Relaxed structures: Pnma CaTiO3(010) on F-43m BN(110)

2 cells of CaTiO3(010) on 6 of BN(110), with [001] along [1-10]; the film is strained by −0.5% and −4.8% in the plane and +2.1% along its normal. The learned potential PET-MAD placed the film on the substrate, for up to three pairs of terminations. DFT then relaxed up to 6 Å on each side of the interface, with the rest of the substrate held and the rest of the film rigid, and the same atoms of each slab alone.

The interface (66 B, 20 Ca, 66 N, 60 O and 20 Ti atoms), relaxed in r2SCAN+rVV10:
232
Lattice="5.1061 0 0 0 10.8317 0 0 0 46.08" pbc="T T F"
N 1.276 2.765 6.82
N 3.829 2.765 6.82
N 1.276 6.375 6.82
N 3.829 6.375 6.82
N 1.276 9.986 6.82
N 3.829 9.986 6.82
B 2.553 3.421 7.039
B 5.106 3.421 7.039
B 2.553 7.031 7.039
B 5.106 7.031 7.039
B 2.553 10.642 7.039
B 5.106 10.642 7.039
B 1.276 1.801 8.043
B 3.829 1.801 8.043
B 1.276 5.412 8.043
B 3.829 5.412 8.043
B 1.276 9.022 8.043
B 3.829 9.022 8.043
N 0 0.923 8.061
N 2.553 0.923 8.061
N 0 4.534 8.061
N 2.553 4.534 8.061
N 0 8.144 8.061
N 2.553 8.144 8.061
N 1.276 2.706 9.368
N 3.829 2.706 9.368
B 0 3.607 9.384
B 2.553 3.607 9.384
N 1.276 6.317 9.368
N 3.829 6.317 9.368
B 0 7.217 9.384
B 2.553 7.217 9.384
N 1.276 9.928 9.368
N 3.829 9.928 9.368
B 0 10.828 9.384
B 2.553 10.828 9.384
N 0 0.903 10.636
N 2.553 0.903 10.636
B 1.276 1.805 10.636
B 3.83 1.805 10.636
N 0 4.513 10.636
N 2.553 4.513 10.636
B 1.276 5.416 10.636
B 3.83 5.416 10.636
N 0 8.124 10.636
N 2.553 8.124 10.636
B 1.276 9.026 10.636
B 3.83 9.026 10.636
B 0 0 11.913
B 2.553 0 11.913
N 1.276 2.708 11.913
N 3.83 2.708 11.913
B 0 3.611 11.913
B 2.553 3.611 11.913
N 1.276 6.319 11.913
N 3.83 6.319 11.913
B 0 7.221 11.913
B 2.553 7.221 11.913
N 1.276 9.929 11.913
N 3.83 9.929 11.913
N 0 0.903 13.19
N 2.553 0.903 13.19
B 1.276 1.805 13.19
B 3.83 1.805 13.19
N 0 4.513 13.19
N 2.553 4.513 13.19
B 1.276 5.416 13.19
B 3.83 5.416 13.19
N 0 8.124 13.19
N 2.553 8.124 13.19
B 1.276 9.026 13.19
B 3.83 9.026 13.19
B 0 0 14.466
B 2.553 0 14.466
N 1.276 2.708 14.466
N 3.83 2.708 14.466
B 0 3.611 14.466
B 2.553 3.611 14.466
N 1.276 6.319 14.466
N 3.83 6.319 14.466
B 0 7.221 14.466
B 2.553 7.221 14.466
N 1.276 9.929 14.466
N 3.83 9.929 14.466
N 0 0.903 15.742
N 2.553 0.903 15.742
B 1.276 1.805 15.742
B 3.83 1.805 15.742
N 0 4.513 15.742
N 2.553 4.513 15.742
B 1.276 5.416 15.742
B 3.83 5.416 15.742
N 0 8.124 15.742
N 2.553 8.124 15.742
B 1.276 9.026 15.742
B 3.83 9.026 15.742
B 2.549 0 17.026
N 1.272 2.702 17.023
N 3.827 2.708 17.005
B 2.549 3.607 17.038
B 5.104 3.594 16.998
N 1.279 6.314 17.038
N 3.832 6.306 17.017
B 2.559 7.213 16.997
B 5.105 7.213 16.996
N 1.278 9.92 16.997
N 3.827 9.925 17.015
B 0.001 10.818 16.991
N 2.55 0.902 18.305
N 5.1 0.896 18.28
B 1.284 1.769 18.313
B 3.815 1.785 18.318
B 3.826 5.382 18.34
N 5.102 8.149 18.297
N 2.569 8.153 18.312
B 1.282 9.048 18.328
B 3.829 9.041 18.325
N 0.016 4.523 18.352
N 2.55 4.518 18.364
B 1.299 5.382 18.355
B 5.086 3.362 19.334
B 0.004 7.081 19.317
B 2.588 7.08 19.334
B 0.019 10.646 19.311
N 3.851 2.698 19.507
N 1.251 9.971 19.511
N 1.243 2.665 19.567
N 3.859 6.376 19.558
N 1.292 6.471 19.639
N 3.839 9.975 19.579
B 2.509 10.823 19.61
B 2.565 3.468 19.663
O 2.537 0.701 20.929
O 2.507 3.979 21.025
Ti 1.223 1.905 21.633
O 2.318 8.946 21.717
Ti 3.809 9.897 21.686
Ti 1.381 7.287 21.948
O 0.049 0.568 21.955
Ti 3.88 4.788 21.953
O 2.897 6.41 21.982
O 5.034 3.284 22.052
O 4.926 8.558 22.096
O 0.252 5.891 22.353
O 1.765 2.053 23.485
Ca 1.22 9.959 23.581
Ca 3.995 1.801 23.67
O 3.508 10.284 23.723
Ca 1.226 4.383 23.754
O 3.476 4.64 23.765
Ca 3.938 7.231 23.804
O 1.616 7.619 23.844
O 0.345 0.409 25.34
O 4.934 3.095 25.354
O 0.295 5.805 25.376
O 4.849 8.536 25.451
Ti 3.859 10.159 25.619
Ti 1.321 1.999 25.722
Ti 3.887 4.741 25.708
Ti 1.309 7.486 25.695
O 2.885 0.948 25.974
O 2.349 3.597 25.983
O 2.855 6.321 25.969
O 2.33 9.064 26.008
O 0.953 1.919 27.616
Ca 3.804 2.288 27.616
O 4.244 4.628 27.616
Ca 1.394 4.996 27.616
O 0.953 7.335 27.616
Ca 3.804 7.704 27.616
O 4.244 10.043 27.616
Ca 1.394 10.412 27.616
O 2.855 0.924 29.253
O 2.339 3.633 29.254
O 2.855 6.339 29.253
O 2.339 9.049 29.254
Ti 1.322 2.03 29.561
Ti 3.876 4.738 29.56
Ti 1.322 7.446 29.561
Ti 3.876 10.154 29.56
O 0.303 0.425 29.869
O 4.891 3.131 29.866
O 0.303 5.841 29.869
O 4.891 8.547 29.866
Ca 3.946 1.77 31.506
O 1.69 2.139 31.506
Ca 1.249 4.478 31.506
O 3.506 4.846 31.506
Ca 3.946 7.186 31.506
O 1.69 7.555 31.506
Ca 1.249 9.894 31.506
O 3.506 10.262 31.506
O 0.304 0.426 33.144
O 4.894 3.134 33.143
O 0.304 5.842 33.144
O 4.894 8.549 33.143
Ti 1.321 2.028 33.452
Ti 3.875 4.737 33.45
Ti 1.321 7.444 33.452
Ti 3.875 10.153 33.45
O 2.857 0.925 33.758
O 2.341 3.633 33.76
O 2.857 6.341 33.758
O 2.341 9.049 33.76
O 0.976 1.93 35.374
Ca 3.819 2.294 35.366
O 4.222 4.638 35.374
Ca 1.381 5.003 35.367
O 0.976 7.346 35.374
Ca 3.819 7.71 35.366
O 4.222 10.054 35.374
Ca 1.381 10.419 35.367
O 2.9 0.979 37.079
O 2.296 3.688 37.08
O 2.9 6.395 37.079
O 2.296 9.104 37.08
Ti 1.318 2.01 37.359
Ti 3.883 4.717 37.357
Ti 1.318 7.426 37.359
Ti 3.883 10.133 37.357
O 0.346 0.388 37.567
O 4.849 3.094 37.566
O 0.346 5.803 37.567
O 4.849 8.51 37.566
Ca 3.846 1.76 39.108
Ca 1.356 4.471 39.107
Ca 3.846 7.176 39.108
Ca 1.356 9.887 39.107
O 1.577 2.143 39.266
O 3.622 4.852 39.266
O 1.577 7.559 39.266
O 3.622 10.268 39.266

The strained slab of Pnma CaTiO3(010) alone (20 Ca, 60 O and 20 Ti atoms), relaxed in r2SCAN+rVV10:
100
Lattice="5.1061 0 0 0 10.8317 0 0 0 32" pbc="T T F"
O 2.856 0.937 7.115
O 2.349 3.645 7.114
O 2.856 6.353 7.116
O 2.349 9.061 7.114
Ti 1.433 1.955 7.525
Ti 3.772 4.663 7.524
Ti 1.433 7.371 7.525
Ti 3.771 10.079 7.524
O 0.233 0.539 7.719
O 4.973 3.247 7.719
O 0.233 5.955 7.719
O 4.972 8.663 7.719
Ca 4.005 1.786 9.258
Ca 1.198 4.493 9.259
Ca 4.005 7.202 9.258
Ca 1.198 9.909 9.259
O 1.737 2.128 9.365
O 3.467 4.835 9.365
O 1.737 7.544 9.365
O 3.467 10.251 9.365
O 0.311 0.416 10.976
O 4.891 3.124 10.976
O 0.311 5.832 10.976
O 4.891 8.54 10.976
Ti 1.321 2.062 11.312
Ti 3.881 4.771 11.312
Ti 1.321 7.478 11.312
Ti 3.881 10.187 11.312
O 2.856 0.922 11.627
O 2.347 3.63 11.627
O 2.856 6.338 11.626
O 2.347 9.046 11.627
O 0.956 1.935 13.231
Ca 3.806 2.304 13.231
O 4.246 4.643 13.23
Ca 1.396 5.012 13.231
O 0.956 7.35 13.231
Ca 3.806 7.72 13.231
O 4.246 10.059 13.23
Ca 1.396 10.428 13.231
O 2.857 0.939 14.867
O 2.341 3.649 14.868
O 2.857 6.355 14.867
O 2.341 9.065 14.868
Ti 1.324 2.046 15.175
Ti 3.878 4.754 15.175
Ti 1.324 7.462 15.175
Ti 3.878 10.17 15.175
O 0.305 0.441 15.483
O 4.894 3.147 15.481
O 0.305 5.857 15.483
O 4.894 8.563 15.481
Ca 3.948 1.786 17.12
O 1.693 2.155 17.12
Ca 1.252 4.494 17.12
O 3.508 4.862 17.12
Ca 3.948 7.202 17.12
O 1.693 7.571 17.12
Ca 1.252 9.909 17.12
O 3.508 10.278 17.12
O 0.306 0.442 18.758
O 4.897 3.149 18.757
O 0.306 5.857 18.758
O 4.897 8.565 18.757
Ti 1.324 2.044 19.066
Ti 3.877 4.753 19.064
Ti 1.324 7.459 19.066
Ti 3.877 10.168 19.064
O 2.859 0.941 19.372
O 2.343 3.649 19.374
O 2.859 6.357 19.372
O 2.343 9.064 19.374
O 0.978 1.946 20.988
Ca 3.821 2.31 20.98
O 4.224 4.654 20.989
Ca 1.383 5.019 20.981
O 0.978 7.362 20.988
Ca 3.821 7.726 20.98
O 4.224 10.07 20.989
Ca 1.383 10.435 20.981
O 2.903 0.995 22.694
O 2.298 3.704 22.694
O 2.903 6.411 22.694
O 2.298 9.12 22.694
Ti 1.32 2.026 22.973
Ti 3.885 4.732 22.971
Ti 1.32 7.441 22.973
Ti 3.885 10.148 22.971
O 0.349 0.403 23.181
O 4.852 3.11 23.18
O 0.349 5.819 23.181
O 4.852 8.526 23.18
Ca 3.849 1.776 24.723
Ca 1.359 4.487 24.722
Ca 3.849 7.192 24.723
Ca 1.359 9.903 24.722
O 1.58 2.159 24.88
O 3.624 4.867 24.88
O 1.58 7.574 24.88
O 3.624 10.283 24.88

The interface (66 B, 20 Ca, 66 N, 60 O and 20 Ti atoms), relaxed in r2SCAN+rVV10:
232
Lattice="5.1061 0 0 0 10.8317 0 0 0 46.08" pbc="T T F"
N 1.276 2.765 6.616
N 3.829 2.765 6.616
N 1.276 6.375 6.616
N 3.829 6.375 6.616
N 1.276 9.986 6.616
N 3.829 9.986 6.616
B 2.553 3.421 6.835
B 5.106 3.421 6.835
B 2.553 7.031 6.835
B 5.106 7.031 6.835
B 2.553 10.642 6.835
B 5.106 10.642 6.835
B 1.276 1.801 7.839
B 3.829 1.801 7.839
B 1.276 5.412 7.839
B 3.829 5.412 7.839
B 1.276 9.022 7.839
B 3.829 9.022 7.839
N 0 0.923 7.857
N 2.553 0.923 7.857
N 0 4.534 7.857
N 2.553 4.534 7.857
N 0 8.144 7.857
N 2.553 8.144 7.857
N 1.276 2.706 9.164
N 3.829 2.706 9.164
B 0 3.607 9.18
B 2.553 3.607 9.18
N 1.276 6.317 9.164
N 3.829 6.317 9.164
B 0 7.217 9.18
B 2.553 7.217 9.18
N 1.276 9.928 9.164
N 3.829 9.928 9.164
B 0 10.828 9.18
B 2.553 10.828 9.18
N 0 0.903 10.432
N 2.553 0.903 10.432
B 1.276 1.805 10.432
B 3.83 1.805 10.432
N 0 4.513 10.432
N 2.553 4.513 10.432
B 1.276 5.416 10.432
B 3.83 5.416 10.432
N 0 8.124 10.432
N 2.553 8.124 10.432
B 1.276 9.026 10.432
B 3.83 9.026 10.432
B 0 0 11.709
B 2.553 0 11.709
N 1.276 2.708 11.709
N 3.83 2.708 11.709
B 0 3.611 11.709
B 2.553 3.611 11.709
N 1.276 6.319 11.709
N 3.83 6.319 11.709
B 0 7.221 11.709
B 2.553 7.221 11.709
N 1.276 9.929 11.709
N 3.83 9.929 11.709
N 0 0.903 12.985
N 2.553 0.903 12.985
B 1.276 1.805 12.985
B 3.83 1.805 12.985
N 0 4.513 12.985
N 2.553 4.513 12.985
B 1.276 5.416 12.985
B 3.83 5.416 12.985
N 0 8.124 12.985
N 2.553 8.124 12.985
B 1.276 9.026 12.985
B 3.83 9.026 12.985
B 0 0 14.262
B 2.553 0 14.262
N 1.276 2.708 14.262
N 3.83 2.708 14.262
B 0 3.611 14.262
B 2.553 3.611 14.262
N 1.276 6.319 14.262
N 3.83 6.319 14.262
B 0 7.221 14.262
B 2.553 7.221 14.262
N 1.276 9.929 14.262
N 3.83 9.929 14.262
N 0 0.903 15.538
N 2.553 0.903 15.538
B 1.276 1.805 15.538
B 3.83 1.805 15.538
N 0 4.513 15.538
N 2.553 4.513 15.538
B 1.276 5.416 15.538
B 3.83 5.416 15.538
N 0 8.124 15.538
N 2.553 8.124 15.538
B 1.276 9.026 15.538
B 3.83 9.026 15.538
N 1.279 2.7 16.806
N 3.828 2.7 16.809
B 0 3.594 16.782
B 2.554 3.591 16.79
N 1.278 6.318 16.801
N 3.828 6.319 16.806
B 0.001 7.219 16.791
B 2.554 7.224 16.795
N 1.275 9.925 16.814
N 3.832 9.925 16.819
B 2.553 10.817 16.803
B 0 0.004 16.853
N 0 0.911 18.144
N 2.555 0.893 18.141
B 1.256 1.763 18.145
B 3.85 1.763 18.148
N 2.553 4.541 18.11
N 5.103 4.554 18.09
B 1.28 5.418 18.111
B 3.822 5.419 18.116
N 0.001 8.133 18.112
N 2.554 8.141 18.096
B 1.272 9.032 18.142
B 3.839 9.033 18.147
B 2.547 3.438 19.137
B 5.102 3.454 19.074
B 0 7.023 19.115
B 2.557 10.552 19.131
B 2.543 7.095 19.152
N 1.26 2.792 19.331
N 1.284 6.373 19.345
N 3.835 2.793 19.352
N 3.814 6.387 19.377
N 1.293 9.911 19.383
N 3.825 9.914 19.41
B 0.021 10.759 19.584
O 0.056 0.535 20.887
Ca 2.644 0.621 21.731
Ca 0.085 2.841 21.746
Ca 2.523 5.602 21.706
O 2.196 7.945 21.657
Ca 5.083 8.687 21.657
O 2.412 3.016 21.794
O 0.203 5.17 21.788
O 3.628 9.917 23.07
O 4.196 7.247 23.297
O 4.067 1.724 23.378
Ti 2.556 8.173 23.448
Ti 2.545 2.961 23.642
O 3.444 4.592 23.599
Ti 5.095 5.526 23.558
O 1.489 1.199 23.689
O 1.029 9.409 23.721
Ti 5.027 0.145 23.775
O 1.575 6.61 23.917
O 0.938 3.875 24.003
Ca 0.075 7.96 25.531
O 4.726 0.21 25.561
Ca 0.026 2.647 25.65
O 2.879 2.873 25.626
Ca 2.48 5.31 25.636
O 4.75 5.68 25.642
O 2.897 8.427 25.555
Ca 2.417 10.692 25.564
O 1.517 1.253 27.226
O 1.001 3.959 27.228
O 1.517 6.669 27.226
O 1.001 9.375 27.228
Ti 5.09 0.147 27.534
Ti 2.538 2.854 27.534
Ti 5.09 5.563 27.534
Ti 2.538 8.27 27.534
O 4.071 1.751 27.842
O 3.554 4.461 27.84
O 4.071 7.167 27.842
O 3.554 9.877 27.84
O 0.353 0.038 29.479
Ca 2.608 0.407 29.479
O 2.168 2.747 29.479
Ca 5.018 3.115 29.48
O 0.353 5.454 29.479
Ca 2.608 5.822 29.479
O 2.168 8.162 29.479
Ca 5.018 8.531 29.48
O 4.072 1.751 31.117
O 3.557 4.459 31.116
O 4.072 7.167 31.117
O 3.557 9.875 31.116
Ti 5.09 0.149 31.425
Ti 2.537 2.856 31.423
Ti 5.09 5.565 31.425
Ti 2.537 8.272 31.423
O 1.52 1.252 31.732
O 1.004 3.96 31.734
O 1.52 6.668 31.732
O 1.004 9.376 31.734
O 4.722 0.258 33.369
Ca 0.057 2.596 33.369
O 2.906 2.965 33.369
Ca 2.466 5.304 33.369
O 4.722 5.674 33.369
Ca 0.057 8.012 33.369
O 2.906 8.381 33.369
Ca 2.466 10.72 33.369
O 1.515 1.267 34.974
O 1.007 3.975 34.975
O 1.515 6.683 34.974
O 1.007 9.391 34.975
Ti 5.086 0.13 35.278
Ti 2.544 2.837 35.276
Ti 5.086 5.546 35.278
Ti 2.544 8.253 35.276
O 4.077 1.77 35.615
O 3.552 4.478 35.615
O 4.077 7.186 35.615
O 3.552 9.894 35.615
O 0.392 0.058 37.226
O 2.132 2.765 37.226
O 0.392 5.473 37.226
O 2.132 8.181 37.226
Ca 2.663 0.401 37.328
Ca 4.967 3.11 37.326
Ca 2.663 5.817 37.328
Ca 4.967 8.526 37.326
O 4.002 1.652 38.879
O 3.633 4.361 38.88
O 4.002 7.068 38.879
O 3.633 9.777 38.88
Ti 0.092 0.236 39.064
Ti 2.434 2.944 39.063
Ti 0.092 5.652 39.064
Ti 2.434 8.36 39.063
O 1.516 1.256 39.474
O 1.014 3.964 39.477
O 1.516 6.672 39.474
O 1.014 9.38 39.477

The strained slab of Pnma CaTiO3(010) alone (20 Ca, 60 O and 20 Ti atoms), relaxed in r2SCAN+rVV10:
100
Lattice="5.1061 0 0 0 10.8317 0 0 0 32" pbc="T T F"
O 0.279 0.157 7.109
O 2.326 2.864 7.11
O 0.279 5.57 7.11
O 2.325 8.278 7.109
Ca 2.55 0.545 7.274
Ca 0.056 3.25 7.274
Ca 2.549 5.958 7.273
Ca 0.055 8.668 7.273
O 4.161 1.917 8.815
O 3.548 4.625 8.816
O 4.162 7.333 8.814
O 3.549 10.04 8.813
Ti 0.019 0.293 9.024
Ti 2.585 3.001 9.024
Ti 0.019 5.708 9.023
Ti 2.585 8.416 9.023
O 1.608 1.313 9.301
O 0.996 4.02 9.301
O 1.609 6.728 9.3
O 0.997 9.437 9.3
O 4.786 0.363 11.001
Ca 0.088 2.704 11.019
O 2.924 3.071 11.002
Ca 2.517 5.412 11.019
O 4.786 5.779 11.001
Ca 0.088 8.12 11.018
O 2.924 8.487 11.001
Ca 2.516 10.828 11.019
O 1.558 1.372 12.628
O 1.042 4.078 12.63
O 1.558 6.788 12.628
O 1.042 9.494 12.63
Ti 0.025 0.265 12.936
Ti 2.58 2.973 12.936
Ti 0.025 5.681 12.936
Ti 2.58 8.389 12.936
O 4.112 1.87 13.244
O 3.595 4.58 13.242
O 4.112 7.286 13.244
O 3.595 9.995 13.242
O 0.394 0.156 14.881
Ca 2.65 0.525 14.881
O 2.209 2.865 14.881
Ca 5.059 3.233 14.882
O 0.394 5.572 14.881
Ca 2.65 5.941 14.881
O 2.209 8.281 14.881
Ca 5.059 8.649 14.882
O 4.114 1.87 16.519
O 3.598 4.578 16.518
O 4.114 7.285 16.519
O 3.598 9.993 16.518
Ti 0.025 0.267 16.827
Ti 2.578 2.974 16.826
Ti 0.025 5.683 16.827
Ti 2.578 8.39 16.826
O 1.561 1.37 17.134
O 1.044 4.078 17.136
O 1.561 6.786 17.134
O 1.044 9.494 17.136
Ca 2.507 0.007 18.771
O 4.763 0.377 18.771
Ca 0.098 2.715 18.771
O 2.947 3.083 18.771
Ca 2.507 5.423 18.771
O 4.763 5.792 18.771
Ca 0.098 8.131 18.771
O 2.947 8.499 18.771
O 1.556 1.386 20.376
O 1.048 4.093 20.377
O 1.556 6.802 20.376
O 1.048 9.509 20.377
Ti 0.021 0.248 20.68
Ti 2.585 2.955 20.678
Ti 0.021 5.664 20.68
Ti 2.585 8.371 20.678
O 4.118 1.889 21.017
O 3.593 4.597 21.017
O 4.118 7.304 21.017
O 3.593 10.012 21.017
O 0.433 0.176 22.628
O 2.173 2.883 22.628
O 0.433 5.592 22.628
O 2.173 8.299 22.628
Ca 2.704 0.52 22.73
Ca 5.008 3.229 22.728
Ca 2.704 5.936 22.73
Ca 5.008 8.645 22.728
O 4.043 1.771 24.281
O 3.674 4.479 24.282
O 4.043 7.186 24.281
O 3.674 9.895 24.282
Ti 0.133 0.355 24.466
Ti 2.475 3.062 24.465
Ti 0.133 5.77 24.466
Ti 2.475 8.478 24.465
O 1.557 1.375 24.876
O 1.054 4.083 24.879
O 1.557 6.79 24.876
O 1.054 9.498 24.879
